Relaxed point defects in Hf3Sc4O12 (P-1)

Each is one defect in a periodic cell, named by the atoms that it adds and removes. Nearby atoms may have rearranged, and its site needn't be the most stable one. Unless it was free, the lattice is the bulk crystal's, which may come from another functional.

One interstitial Sc atom (Hf18O72Sc25, charge +2, atomic moments summing to 0.8 μB), relaxed in r2SCAN:
115
Lattice="6.1869 7.2002 -5.9115 -8.2285 4.8422 5.935 3.1218 3.6637 11.8562" pbc="T T T"
O 5.374 7.247 -4.026
O 3.34 5.61 -3.405
O 4.069 9.025 -2.481
Hf 5.986 8.176 -2.273
Sc 1.891 5.587 -1.863
O 2.114 3.684 -1.085
O 1.172 9.661 -1.078
Sc 2.913 8.514 -0.805
O 3.259 6.466 -0.594
O 0.249 1.98 -0.448
O -0.705 8.031 -0.365
O 5.476 8.024 -0.298
Hf 5.163 6.021 0.01
Hf -1.036 6.067 0.034
O 3.754 10.061 0.412
O -0.105 11.526 0.422
Sc 0.931 3.582 0.639
O 0.903 5.622 0.576
Sc 0.214 9.48 0.81
Sc 6.441 9.479 0.859
O 1.973 8.3 1.121
O 4.379 6.08 1.932
Sc 2.203 6.433 1.946
O -1.758 6.216 1.964
Hf -1.976 3.603 2.327
Hf 3.213 9.582 2.325
Hf -3.011 9.734 2.284
O 0.077 2.774 2.398
O -3.819 4.421 2.541
O 5.234 8.912 2.476
O -0.971 9.042 2.485
O 1.364 10.453 2.457
O 2.338 4.442 2.717
Sc 2.069 2.421 2.966
O -0.238 12.443 3.246
O 0.735 6.432 3.498
O 3.071 7.844 3.469
O -3.135 7.972 3.476
Hf -1.113 7.304 3.628
Hf 5.11 7.15 3.668
O -1.325 4.558 4.031
Sc -0.104 10.451 4.009
O 3.858 10.669 3.99
O -2.281 10.802 4.022
Sc -5.35 4.361 4.111
Sc 6.004 10.399 4.083
Sc 0.747 4.532 4.401
O 1.194 2.496 4.827
O 6.298 8.504 4.838
O 0.125 8.585 4.834
Sc -4.341 7.405 5.094
Sc 1.883 7.407 5.144
O 1.196 11.259 5.381
O -4.001 5.314 5.456
O 2.204 5.362 5.539
O -1.656 6.822 5.54
O 4.499 6.843 5.603
Hf -2.044 4.841 5.931
Hf 3.138 10.817 5.921
Hf 9.271 10.839 5.9
O -3.377 8.858 6.252
O 2.807 8.852 6.318
O -0.087 4.372 6.41
O 5.061 10.405 6.431
O -1.161 10.417 6.549
Sc 5.369 8.343 6.767
Sc -0.816 8.37 6.759
O -5.284 7.191 7.038
O 0.926 7.225 7.032
O -0.014 13.2 7.037
Sc -4.832 5.154 7.468
Sc 6.363 11.303 7.747
O -2.76 5.12 7.833
Sc 1.264 5.324 7.752
O 2.369 11.005 7.843
Sc 0.209 11.297 7.816
O 3.392 4.994 7.866
Hf -3.888 8.704 8.228
Hf 2.174 8.526 8.26
O 1.313 3.261 8.433
O 4.199 7.796 8.414
O -1.971 7.857 8.434
O 0.312 9.285 8.505
O -0.268 5.262 9.323
O 4.908 11.262 9.306
O 2.028 6.745 9.355
O -1.242 11.272 9.358
O 1.023 12.751 9.394
Hf 4.07 6.021 9.51
Hf -2.111 6.078 9.538
O -4.165 6.901 9.461
Hf 3.047 12.022 9.549
O 2.853 9.538 9.968
O -3.275 9.632 9.98
Sc -1.141 9.245 10.063
O -0.91 7.334 10.792
Sc 0.884 6.16 11.001
Sc -0.148 12.205 11.041
Sc -5.019 6.098 11.223
O 1.17 4.106 11.285
O 0.161 10.143 11.379
O -2.82 5.663 11.466
Hf -4.048 9.709 11.909
O 0.725 13.704 12.205
O -4.338 7.703 12.308
O 1.854 7.683 12.255
O -2.135 9.241 12.435
Sc -1.849 7.187 12.718
O -0.056 6.013 12.929
O -1.077 12.044 12.971
Sc -0.782 10.149 13.725
Hf -5.035 7.329 14.209
O -2.993 6.602 14.364
O -2.278 10.086 15.287
O -4.355 8.346 15.857

One interstitial Hf atom (Hf19O72Sc24, charge +4), loosely relaxed in r2SCAN:
115
Lattice="6.1869 7.2002 -5.9115 -8.2285 4.8422 5.935 3.1218 3.6637 11.8562" pbc="T T T"
O 5.325 7.205 -4.045
O 3.329 5.607 -3.412
O 4.088 9.043 -2.477
Hf 5.867 8.066 -2.297
Sc 1.903 5.6 -1.878
O 2.107 3.685 -1.087
O 1.156 9.664 -1.073
Sc 2.875 8.536 -0.807
O 3.261 6.493 -0.584
O -0.706 8.025 -0.368
O 5.531 8.014 -0.307
Hf 5.163 6.021 0.012
Hf -1.024 6.078 0.041
O 3.748 10.058 0.411
O -0.121 11.522 0.403
Sc 0.876 3.579 0.552
O 0.906 5.606 0.611
Sc 0.173 9.479 0.808
Sc 6.446 9.481 0.885
O 1.953 8.31 1.127
O 4.4 6.082 1.943
Sc 2.206 6.462 1.933
O -1.756 6.172 1.98
Hf -2.001 3.636 2.326
Hf 3.203 9.601 2.327
Hf -3.029 9.709 2.265
O 0.139 2.711 2.379
O -3.825 4.421 2.548
O 5.233 8.931 2.474
O -0.982 9.032 2.498
O 1.343 10.476 2.463
O 2.413 4.392 2.76
Hf 2.066 2.422 2.968
O -0.318 12.493 3.214
O 0.757 6.412 3.494
O 3.081 7.857 3.457
O -3.135 7.954 3.477
Hf -1.104 7.288 3.624
Hf 5.128 7.178 3.684
O -1.303 4.541 4.038
Sc -0.109 10.424 4.027
O 3.857 10.715 3.975
O -2.307 10.795 4.014
Sc -5.362 4.355 4.101
Sc 6.001 10.4 4.086
Sc 0.746 4.579 4.479
O 1.296 2.549 4.823
O 6.305 8.506 4.838
O 0.144 8.576 4.828
Sc -4.346 7.405 5.068
Sc 1.923 7.411 5.147
O 1.195 11.274 5.35
O -4.002 5.319 5.447
O -1.648 6.821 5.537
O 2.219 5.373 5.567
O 4.479 6.856 5.6
Hf -2.045 4.84 5.93
Hf 3.125 10.806 5.914
Hf 9.255 10.826 5.879
O -3.424 8.867 6.262
O 2.81 8.857 6.321
O -0.088 4.37 6.422
O 5.051 10.401 6.405
O -1.161 10.392 6.533
Sc -0.781 8.347 6.76
Sc 5.358 8.342 6.767
O -5.381 7.149 7.047
O 0.94 7.225 7.028
O -0.006 13.2 7.038
Sc -4.827 5.114 7.396
Sc 6.328 11.302 7.705
O -2.777 5.129 7.826
Sc 1.278 5.331 7.762
O 2.357 11.008 7.834
Sc 0.196 11.285 7.83
O 3.398 4.986 7.869
Hf -3.774 8.808 8.25
Hf 2.178 8.531 8.269
O 1.312 3.259 8.434
O -1.992 7.836 8.429
O 4.198 7.793 8.41
O 0.308 9.274 8.517
O -0.261 5.263 9.317
O 2.025 6.749 9.348
O 4.91 11.274 9.292
O -1.232 11.275 9.363
O 1.024 12.754 9.395
Hf -2.087 6.042 9.54
Hf 4.068 6.02 9.491
O -4.23 6.952 9.474
Hf 3.042 12.02 9.541
O 2.865 9.531 9.979
O -3.229 9.666 9.998
Sc -1.108 9.244 10.102
O -0.914 7.321 10.788
Sc 0.894 6.158 11.001
Sc -0.138 12.205 11.038
O 1.152 4.103 11.294
Sc -4.962 6.101 11.309
O 3.333 5.635 11.376
O 0.172 10.146 11.403
O -2.835 5.667 11.459
Hf -4.03 9.721 11.929
O 0.75 13.689 12.205
O -4.298 7.712 12.336
O 1.869 7.678 12.263
O -2.117 9.246 12.43
Sc -1.859 7.189 12.717
O -0.053 6.026 12.932
O -1.083 12.042 12.968
Sc -0.777 10.15 13.723
Hf -5.033 7.333 14.224
O -2.99 6.599 14.369
O -2.278 10.089 15.287
O -4.359 8.346 15.857

One interstitial Hf atom (Hf19O72Sc24, charge +3, atomic moments summing to 0.8 μB), loosely relaxed in r2SCAN:
115
Lattice="6.1869 7.2002 -5.9115 -8.2285 4.8422 5.935 3.1218 3.6637 11.8562" pbc="T T T"
O 5.353 7.23 -4.037
O 3.335 5.611 -3.407
O 4.069 9.033 -2.482
Hf 5.932 8.132 -2.295
Sc 1.899 5.594 -1.871
O 2.109 3.684 -1.085
O 1.163 9.66 -1.077
Sc 2.893 8.524 -0.81
O 3.262 6.481 -0.59
O -0.712 8.028 -0.369
O 5.516 8.021 -0.306
Hf 5.163 6.021 0.011
Hf -1.035 6.074 0.036
O 3.75 10.06 0.412
O -0.114 11.513 0.403
Sc 0.885 3.585 0.587
O 0.901 5.619 0.593
Sc 0.191 9.47 0.805
Sc 6.445 9.481 0.876
O 1.963 8.303 1.122
O 4.385 6.082 1.937
Sc 2.202 6.45 1.94
O -1.758 6.193 1.976
Hf -1.997 3.623 2.325
Hf 3.211 9.583 2.326
Hf -3.021 9.727 2.275
O 0.095 2.748 2.378
O -3.825 4.422 2.545
O 5.235 8.919 2.475
O -0.979 9.037 2.489
O 1.356 10.453 2.454
O 2.352 4.436 2.752
Hf 2.067 2.423 2.967
O -0.254 12.451 3.217
O 0.743 6.434 3.502
O 3.078 7.85 3.466
O -3.136 7.966 3.476
Hf -1.112 7.305 3.625
Hf 5.12 7.159 3.675
O -1.315 4.545 4.037
Sc -0.105 10.435 4.017
O 3.858 10.692 3.979
O -2.29 10.799 4.018
Sc -5.361 4.355 4.103
Sc 6.004 10.397 4.085
Sc 0.74 4.582 4.457
O 1.259 2.55 4.834
O 6.301 8.505 4.837
O 0.134 8.582 4.833
Sc -4.346 7.405 5.077
Sc 1.906 7.419 5.149
O -4 5.312 5.446
O 1.199 11.26 5.366
O -1.65 6.821 5.537
O 2.212 5.378 5.563
O 4.495 6.85 5.602
Hf -2.045 4.84 5.931
Hf 3.137 10.809 5.918
Hf 9.259 10.827 5.884
O -3.412 8.861 6.259
O 2.816 8.854 6.323
O -0.09 4.376 6.422
O 5.06 10.402 6.417
O -1.162 10.403 6.543
Sc 5.367 8.344 6.768
Sc -0.799 8.359 6.764
O -5.347 7.144 7.033
O 0.933 7.228 7.031
O -0.009 13.201 7.036
Sc -4.823 5.108 7.416
Sc 6.345 11.304 7.729
O -2.768 5.128 7.827
Sc 1.275 5.331 7.761
O 2.363 11.006 7.837
Sc 0.201 11.291 7.824
O 3.396 4.99 7.87
Hf -3.836 8.746 8.247
Hf 2.178 8.53 8.267
O 1.314 3.261 8.432
O -1.971 7.847 8.435
O 4.2 7.796 8.413
O 0.314 9.283 8.512
O -0.261 5.261 9.32
O 4.906 11.265 9.298
O 2.026 6.748 9.351
O -1.237 11.271 9.359
O 1.021 12.751 9.394
Hf 4.07 6.023 9.498
Hf -2.091 6.056 9.54
O -4.185 6.92 9.476
Hf 3.042 12.02 9.543
O 2.859 9.535 9.976
O -3.255 9.645 9.991
Sc -1.125 9.243 10.079
O -0.911 7.328 10.792
Sc 0.889 6.158 11.002
Sc -0.146 12.204 11.039
O 1.16 4.102 11.288
Sc -4.972 6.094 11.274
O 3.343 5.638 11.388
O 0.164 10.146 11.391
O -2.819 5.662 11.466
Hf -4.035 9.72 11.925
O 0.733 13.695 12.204
O -4.308 7.708 12.326
O 1.852 7.684 12.255
O -2.124 9.246 12.434
Sc -1.854 7.189 12.717
O -0.055 6.018 12.928
O -1.078 12.044 12.971
Sc -0.781 10.152 13.724
Hf -5.034 7.328 14.219
O -2.991 6.599 14.366
O -2.279 10.087 15.288
O -4.358 8.345 15.856

O in place of one Sc atom (Hf18O73Sc23, charge +1, atomic moments summing to 1.7 μB), loosely relaxed in r2SCAN:
114
Lattice="6.1869 7.2002 -5.9115 -8.2285 4.8422 5.935 3.1218 3.6637 11.8562" pbc="T T T"
O 5.443 7.343 -3.975
O 3.38 5.619 -3.336
O 1.79 7.632 -2.453
O 4.053 9.116 -2.442
Hf 6.117 8.387 -2.243
Sc 1.878 5.562 -1.766
O 2.156 3.636 -1.013
O 1.087 9.791 -1.031
Sc 2.895 8.583 -0.797
O 0.269 2.01 -0.373
O 3.175 6.536 -0.426
O -0.66 8.026 -0.365
O 5.494 7.978 -0.325
Hf 5.107 5.98 0.036
O 3.833 10.039 0.35
O -2.172 10.092 0.404
O 0.905 5.622 0.518
Sc 1.018 3.588 0.797
Sc 0.141 9.514 0.849
Sc 6.409 9.524 0.835
O 1.912 8.461 1.174
Sc 2.28 6.496 1.828
O -1.759 6.16 1.914
O 4.409 6.148 1.966
Hf -1.964 3.684 2.321
Hf -2.961 9.707 2.323
Hf 3.264 9.776 2.315
O 2.319 4.342 2.408
O 0.041 2.935 2.5
O -0.94 8.952 2.525
O 5.228 9 2.487
O 1.252 10.33 2.672
O 0.813 6.414 3.372
O -3.095 7.895 3.407
O 3.099 7.921 3.435
Hf -1.062 7.15 3.644
Hf 5.102 7.206 3.657
O -0.347 12.335 3.679
Sc -5.249 4.43 3.945
O -1.255 4.734 4.007
Sc 0.87 4.387 4.095
Sc 5.997 10.409 4.079
O -2.398 10.596 4.084
O 3.882 10.615 4.092
Sc -0.252 10.391 4.294
O 1.138 2.505 4.839
O 0.155 8.454 4.867
O 6.321 8.542 4.857
Sc -4.211 7.333 4.993
Sc 1.964 7.365 5.087
O -3.878 5.311 5.161
O 2.266 5.298 5.317
O -1.747 6.868 5.586
O 4.487 6.866 5.595
O 1.169 11.279 5.55
Hf -2.062 4.849 5.951
Hf 4.15 4.857 5.959
Hf 3.137 10.863 5.984
O 2.821 8.863 6.341
O -0.078 4.391 6.437
O -3.626 8.816 6.355
O -6.172 4.662 6.544
O -1.167 10.335 6.464
O 5.064 10.426 6.55
Sc -0.745 8.292 6.79
Sc 5.372 8.375 6.8
O -5.413 6.767 6.936
O 1.002 7.165 7.027
O -0.043 13.239 7.04
O -5.463 5.503 7.401
Sc 0.248 11.322 7.718
Sc 1.207 5.282 7.8
O -2.666 4.827 7.902
O 3.378 4.961 7.865
O 2.394 11.041 7.907
Sc 6.38 11.337 7.853
Hf 2.197 8.485 8.257
O -1.971 7.813 8.398
O 4.231 7.774 8.449
Hf -3.977 8.599 8.364
O 1.327 3.258 8.477
O 0.334 9.282 8.465
O -0.261 5.259 9.347
O -1.229 11.315 9.327
O 2.045 6.718 9.381
O 1.045 12.813 9.394
Hf -2.183 6.043 9.496
O -4.123 6.907 9.452
Hf 4.08 6.014 9.557
Hf 3.053 12.107 9.556
Sc -1.145 9.27 10.028
O 2.862 9.476 9.962
O -3.273 9.64 9.957
O -0.887 7.363 10.751
Sc -5.294 6.15 10.987
Sc 0.844 6.204 11.011
Sc -0.124 12.254 11.004
O 1.153 4.112 11.313
O -2.743 5.652 11.439
O 0.162 10.193 11.355
Hf 2.992 3.728 11.822
Hf 2.096 9.71 11.848
O -4.384 7.699 12.233
O 1.854 7.684 12.248
O -2.129 9.248 12.349
Sc -1.855 7.18 12.629
O -0.043 6.019 12.937
O -1.025 12.114 12.933
Sc -0.764 10.173 13.609
Hf -5.024 7.368 14.153
O -2.978 6.644 14.319
O -0.71 8.127 14.283
O -2.281 10.141 15.173
O -4.296 8.366 15.927

O in place of one Sc atom (Hf18O73Sc23, charge -1), loosely relaxed in r2SCAN:
114
Lattice="6.1869 7.2002 -5.9115 -8.2285 4.8422 5.935 3.1218 3.6637 11.8562" pbc="T T T"
O 5.471 7.355 -3.951
O 3.391 5.606 -3.374
O 4.064 9.142 -2.466
Hf 6.125 8.44 -2.255
Sc 1.903 5.553 -1.809
O 2.163 3.646 -1.074
O 1.128 9.746 -1.039
Sc 2.957 8.538 -0.798
O 3.212 6.468 -0.496
O 0.265 2.014 -0.395
O 5.445 7.993 -0.363
O -0.639 8.021 -0.341
Hf -0.998 6.042 0
O 3.826 10.053 0.349
O 0.924 5.582 0.543
Sc 1.12 3.533 0.795
Sc 6.365 9.541 0.832
Sc 0.283 9.538 0.93
O 2.007 8.384 1.087
Sc 2.312 6.492 1.822
O -1.774 6.107 1.916
O 4.426 6.268 1.937
Hf -1.959 3.72 2.306
Hf -2.96 9.652 2.324
Hf 3.168 9.845 2.324
O 0.056 2.976 2.486
O 2.355 4.361 2.457
O -0.96 8.889 2.468
O 5.226 9.051 2.51
O 1.269 10.329 2.62
O 0.813 6.437 3.358
O -3.116 7.841 3.394
O 3.084 7.974 3.471
Hf -1.084 7.137 3.641
Hf 5.097 7.272 3.613
O -0.411 12.327 3.815
Sc -5.286 4.412 4.039
O -1.23 4.756 4.005
Sc 0.882 4.411 4.088
Sc -0.141 10.37 4.141
Sc 6.017 10.43 4.081
O -2.367 10.485 4.084
O 3.887 10.716 4.098
O 1.132 2.54 4.85
O 0.116 8.446 4.87
O 6.341 8.562 4.853
Sc -4.22 7.299 5.038
O -3.845 5.293 5.143
Sc 1.923 7.386 5.07
O 2.258 5.334 5.323
O 4.543 6.832 5.555
O -1.77 6.876 5.582
O 1.18 11.241 5.567
Hf -2.059 4.85 5.957
Hf -3.088 10.805 5.96
Hf 3.141 10.858 6.009
O 2.832 8.848 6.326
O -0.062 4.408 6.422
O -6.186 4.672 6.358
O -3.598 8.82 6.367
O -1.178 10.332 6.542
O 5.068 10.41 6.554
Sc -0.785 8.299 6.799
Sc 5.381 8.357 6.779
O -5.369 6.923 6.88
O 0.987 7.185 7.026
O -0.09 13.211 7.056
O -5.607 5.568 7.395
Sc 0.233 11.293 7.747
O 3.384 4.984 7.838
Sc 1.224 5.297 7.784
Sc 6.413 11.334 7.824
O -2.586 4.844 7.891
O 2.395 10.986 7.933
Hf -4.018 8.4 8.334
Hf 2.191 8.502 8.252
O -1.98 7.732 8.403
O 4.226 7.776 8.417
O 1.327 3.268 8.461
O 0.316 9.26 8.498
O -0.218 5.263 9.357
O 2.049 6.732 9.367
O -1.26 11.288 9.36
O 4.928 11.284 9.376
O 1.04 12.766 9.39
Hf -2.167 5.961 9.541
Hf 4.075 6.02 9.543
O -4.128 6.764 9.472
Hf 3.07 12.092 9.594
O -3.336 9.505 9.911
O 2.881 9.462 9.972
Sc -1.19 9.236 10.052
O -0.895 7.331 10.766
Sc -5.337 6.104 11.021
Sc 0.876 6.196 11.021
Sc -0.133 12.224 11.016
O 0.178 10.164 11.344
O 1.163 4.119 11.351
O -2.73 5.641 11.52
Hf -4.085 9.681 11.849
Hf 3.046 3.704 11.851
O -4.426 7.688 12.24
O 1.828 7.685 12.228
O -2.132 9.228 12.32
O 0.857 13.745 12.253
Sc -1.837 7.164 12.661
O -0.037 6.021 12.941
O -1.053 12.059 12.931
Sc -0.781 10.136 13.63
Hf -5.038 7.337 14.158
O -2.994 6.63 14.341
O -0.73 8.106 14.311
O -2.303 10.1 15.187
O -4.359 8.337 15.9

O in place of one Sc atom (Hf18O73Sc23, charge -3), loosely relaxed in r2SCAN:
114
Lattice="6.1869 7.2002 -5.9115 -8.2285 4.8422 5.935 3.1218 3.6637 11.8562" pbc="T T T"
Hf 6.19 7.205 -5.889
O 5.472 7.474 -3.97
O 3.409 5.596 -3.377
O 4.06 9.131 -2.438
Hf 6.124 8.528 -2.335
Sc 1.866 5.541 -1.725
O 2.338 3.631 -1.298
O 1.1 9.589 -1.033
Sc 2.922 8.525 -0.816
O 3.259 6.482 -0.49
O 5.567 8.008 -0.411
O 1.002 5.21 0.351
O 0.82 6.702 0.386
O 3.942 10.02 0.362
O -0.128 11.507 0.639
Sc 6.355 9.56 0.829
Sc 0.227 9.462 0.899
O 2.125 8.5 1.166
Sc 2.339 6.466 1.81
O -1.784 6.088 1.921
O 4.495 6.333 1.9
Hf -1.904 3.706 2.266
Hf 3.257 9.756 2.32
Hf -3.014 9.56 2.363
O -0.973 8.86 2.463
O 5.254 9.017 2.529
O 0.028 3.06 2.569
O -3.835 4.368 2.555
O 1.321 10.41 2.643
O 2.537 4.557 2.698
O 0.811 6.443 3.344
O -3.124 7.772 3.459
O 3.102 7.944 3.501
O -0.279 12.44 3.471
Hf -1.109 7.093 3.655
Hf 5.114 7.216 3.663
Sc 0.949 4.399 3.947
O -1.26 4.812 4.023
O -2.319 10.548 4.032
Sc -5.336 4.3 4.087
Sc 6.082 10.403 4.096
O 3.94 10.764 4.064
Sc -0.189 10.38 4.159
O 0.076 8.459 4.837
O 1.184 2.562 4.857
O 6.323 8.512 4.866
Sc 1.88 7.356 5.078
Sc -4.316 7.315 5.161
O -3.964 5.178 5.352
O 1.194 11.318 5.416
O 2.188 5.319 5.477
O 7.324 11.227 5.495
O -1.756 6.831 5.614
O 4.509 6.816 5.602
Hf -2.042 4.828 5.931
Hf -3.036 10.869 5.938
Hf 3.129 10.85 5.957
O -3.378 8.885 6.345
O 2.733 8.865 6.251
O -1.095 10.388 6.429
O -0.133 4.41 6.56
O 5.016 10.371 6.563
Sc -0.862 8.325 6.779
Sc 5.411 8.344 6.797
O 0.924 7.214 7.007
O -0.116 13.193 7.029
O -5.019 7.057 7.061
Sc 1.291 5.319 7.733
Sc 0.19 11.308 7.785
Sc 6.433 11.297 7.795
O -2.808 4.883 7.874
O 3.442 4.986 7.895
Sc -4.975 5.243 7.853
O 2.332 10.952 7.856
Hf -4.039 8.388 8.233
Hf 2.145 8.563 8.203
O -1.985 7.712 8.428
O 4.16 7.898 8.398
O 1.362 3.259 8.457
O 0.253 9.27 8.467
O -0.181 5.236 9.347
O 2.029 6.813 9.299
O 4.926 11.247 9.346
O 0.983 12.69 9.304
O -1.265 11.257 9.352
O -4.114 6.647 9.451
Hf -2.076 5.951 9.604
Hf 4.102 6.136 9.557
Hf 3.016 11.964 9.59
O 2.809 9.616 9.934
Sc -1.208 9.185 10.042
O -3.3 9.502 9.96
O -0.903 7.29 10.766
Sc 1.025 6.115 11.017
Sc -5.348 6.168 11.049
Sc -0.064 12.176 11.062
O 3.234 5.59 11.255
O 0.126 10.103 11.33
O 2.118 11.803 11.441
O -2.696 5.635 11.544
Hf 2.041 9.669 11.845
Hf -4.084 9.658 11.869
O -4.461 7.673 12.234
O 1.581 7.735 12.16
O 0.591 13.749 12.317
O -2.16 9.157 12.419
Sc -1.764 7.103 12.707
O -0.006 5.975 12.949
O -1.112 11.944 12.985
Sc -0.848 10.056 13.747
Hf -5.03 7.28 14.174
O -2.985 6.516 14.317
O -2.349 9.957 15.263
O -4.349 8.07 15.943

O in place of one Sc atom (Hf18O73Sc23, charge -5), loosely relaxed in r2SCAN:
114
Lattice="6.1869 7.2002 -5.9115 -8.2285 4.8422 5.935 3.1218 3.6637 11.8562" pbc="T T T"
O 5.487 7.386 -3.933
O 3.343 5.586 -3.4
O 4.066 9.147 -2.508
Hf 6.163 8.485 -2.304
Sc 1.866 5.554 -1.808
O 2.074 3.642 -1.12
O 1.222 9.642 -1.119
Sc 3 8.561 -0.828
O 3.237 6.484 -0.604
O -0.677 8.03 -0.367
O 5.456 8.021 -0.435
O 0.269 1.986 -0.31
Hf -2.016 12.011 0.086
O -0.135 11.386 0.321
O 3.849 10.095 0.361
O 0.896 5.586 0.505
Sc 1.252 3.491 0.841
Sc 6.349 9.49 0.833
Sc 0.278 9.502 0.919
O 2.051 8.362 1.039
O -1.871 6.098 1.9
O 4.364 6.136 1.872
Sc 2.228 6.498 1.854
Hf -2.034 3.765 2.342
Hf -3.051 9.568 2.32
Hf 3.158 9.772 2.326
O -1.059 8.829 2.404
O 5.204 8.882 2.438
O 0.013 3.049 2.498
O 2.256 4.504 2.545
O 1.228 10.132 2.708
O 0.705 6.454 3.349
O -3.253 7.821 3.385
O 3.046 7.808 3.408
Hf -1.189 7.129 3.62
Hf 5.026 7.133 3.622
O -0.363 12.344 3.675
O -2.368 10.476 4.024
Sc 0.779 4.428 4.137
O -1.342 4.803 4.061
O 3.877 10.31 4.174
Sc 5.973 10.345 4.228
Sc -0.174 10.371 4.178
Sc -5.371 4.376 4.283
O 1.193 2.523 4.797
O 0.069 8.413 4.89
O 6.264 8.434 4.856
Sc 1.93 7.382 5.067
O 2.233 5.329 5.232
Sc -4.3 7.28 5.192
O -3.9 5.261 5.336
O -1.98 6.958 5.463
O 1.185 11.286 5.515
O 4.389 6.878 5.611
O 7.353 11.267 5.566
Hf 4.058 4.869 5.932
Hf -3.062 10.819 5.896
Hf 3.149 10.887 5.944
Hf -2.039 4.961 6.179
O -3.532 8.908 6.243
O -0.026 4.288 6.307
O 2.803 8.903 6.33
O -1.144 10.388 6.443
O 5.075 10.397 6.506
Sc -0.777 8.145 6.816
Sc 5.318 8.324 6.781
O 1.173 7.168 6.983
O -5.274 7.297 7.037
O -0.076 13.234 7.019
O -1.005 6.21 7.578
Sc 0.225 11.295 7.685
O 3.302 4.969 7.829
Sc 6.441 11.318 7.762
Sc 0.876 5.343 7.897
O 2.382 11.022 7.899
O -2.813 4.664 8.089
Hf 2.188 8.486 8.226
Hf -4.13 8.587 8.202
O 4.165 7.716 8.404
O -2.112 8.158 8.446
O 0.317 9.244 8.426
O 1.225 3.267 8.488
Hf -2.122 6.214 9.338
O 4.894 11.245 9.29
O -1.268 11.302 9.26
O 1.948 6.698 9.422
O 1.005 12.812 9.398
O -4.072 6.963 9.48
Hf 3.968 5.941 9.58
Hf 3.062 12.095 9.561
O -0.333 5.12 9.659
Sc -1.253 9.309 10.008
O 2.847 9.456 9.96
O -3.387 9.752 9.958
O -0.925 7.402 10.71
Sc -5.281 6.145 10.926
Sc -0.17 12.207 10.998
Sc 0.816 6.133 11.099
O 0.187 10.18 11.23
O -2.72 5.633 11.381
Hf 2.075 9.684 11.839
O -4.403 7.689 12.236
O 1.685 7.703 12.24
O 0.573 13.714 12.246
O -2.183 9.241 12.344
Sc -1.939 7.173 12.632
O -1.175 11.958 12.929
O -0.155 6.018 12.955
Sc -0.924 10.096 13.772
Hf -5.098 7.401 14.151
O -3.066 6.648 14.346
O -0.803 8.086 14.373
O -2.381 10.032 15.304
O -4.485 8.447 15.86

O in place of one Sc atom (Hf18O73Sc23, charge +2, atomic moments summing to 0.9 μB), loosely relaxed in r2SCAN:
114
Lattice="6.1869 7.2002 -5.9115 -8.2285 4.8422 5.935 3.1218 3.6637 11.8562" pbc="T T T"
O 5.439 7.339 -3.977
O 3.37 5.621 -3.339
O 4.051 9.114 -2.441
Hf 6.108 8.372 -2.235
Sc 1.878 5.576 -1.766
O 2.161 3.644 -1.02
O 1.085 9.795 -1.034
Sc 2.882 8.595 -0.804
O 0.269 2.01 -0.384
O 3.175 6.549 -0.413
O -0.664 8.024 -0.358
O 5.508 7.968 -0.309
Hf 5.111 5.974 0.03
O 3.849 10.042 0.348
O -2.155 10.09 0.409
O 0.903 5.619 0.508
Sc 1.013 3.583 0.772
Sc 0.128 9.523 0.844
Sc 6.422 9.471 0.851
O 1.913 8.474 1.175
Sc 2.287 6.503 1.798
O -1.751 6.154 1.928
O 4.415 6.132 1.964
Hf -1.968 3.667 2.319
Hf -2.968 9.717 2.323
Hf 3.268 9.757 2.313
O 2.326 4.336 2.379
O 0.049 2.915 2.479
O -0.938 8.967 2.534
O 5.226 8.988 2.493
O 1.267 10.344 2.673
O 0.829 6.414 3.356
O -3.089 7.901 3.4
O 3.095 7.915 3.431
Hf -1.043 7.172 3.632
Hf 5.094 7.193 3.661
O -0.346 12.355 3.703
Sc -5.273 4.423 3.925
Sc 0.904 4.363 3.963
O -1.212 4.7 4.025
Sc 5.99 10.405 4.1
O -2.398 10.62 4.073
O 3.875 10.646 4.075
Sc -0.246 10.399 4.302
O 1.107 2.537 4.856
O 0.172 8.452 4.867
O 6.304 8.524 4.861
Sc -4.22 7.358 4.975
Sc 1.956 7.364 5.095
O -3.903 5.319 5.15
O 2.168 5.241 5.383
O -1.738 6.865 5.564
O 4.433 6.851 5.591
O 1.173 11.291 5.555
Hf -2.118 4.863 5.904
Hf 3.138 10.87 5.977
O -3.618 8.81 6.348
O 2.819 8.868 6.331
O -1.158 10.326 6.441
O -0.092 4.419 6.522
O -6.175 4.677 6.538
O 5.07 10.422 6.527
Sc -0.74 8.284 6.79
Sc 5.363 8.371 6.799
O -5.409 6.764 6.926
O 1.015 7.165 7.037
O -0.051 13.227 7.042
O -5.453 5.507 7.378
Sc 0.25 11.308 7.718
Sc 6.378 11.328 7.849
O -2.593 4.873 7.869
O 3.385 4.968 7.877
Sc 1.256 5.319 7.885
O 2.398 11.031 7.905
Hf 2.199 8.507 8.254
O -1.965 7.834 8.406
Hf -3.962 8.591 8.357
O 1.321 3.258 8.483
O 4.225 7.786 8.45
O 0.331 9.283 8.465
O -1.235 11.303 9.328
O -0.243 5.264 9.371
O 2.052 6.729 9.389
O -4.115 6.897 9.446
O 4.911 11.298 9.402
O 1.04 12.797 9.392
Hf -2.164 6.055 9.504
Hf 4.092 6.028 9.555
Hf 3.047 12.095 9.559
Sc -1.147 9.272 10.029
O 2.862 9.491 9.965
O -3.298 9.634 9.967
O -0.886 7.366 10.758
Sc -5.291 6.154 10.992
Sc 0.853 6.205 11.025
Sc -0.129 12.248 11.007
O 1.157 4.109 11.318
O -2.739 5.659 11.446
O 0.154 10.188 11.371
Hf 2.994 3.727 11.82
Hf -4.084 9.679 11.906
Hf 2.092 9.709 11.852
O -4.396 7.692 12.245
O 1.855 7.682 12.252
O -2.151 9.25 12.362
Sc -1.851 7.175 12.636
O -0.039 6.017 12.942
O -1.026 12.117 12.932
Sc -0.76 10.176 13.61
Hf -5.035 7.353 14.167
O -2.983 6.638 14.319
O -0.705 8.126 14.283
O -2.279 10.141 15.168
O -4.301 8.358 15.923
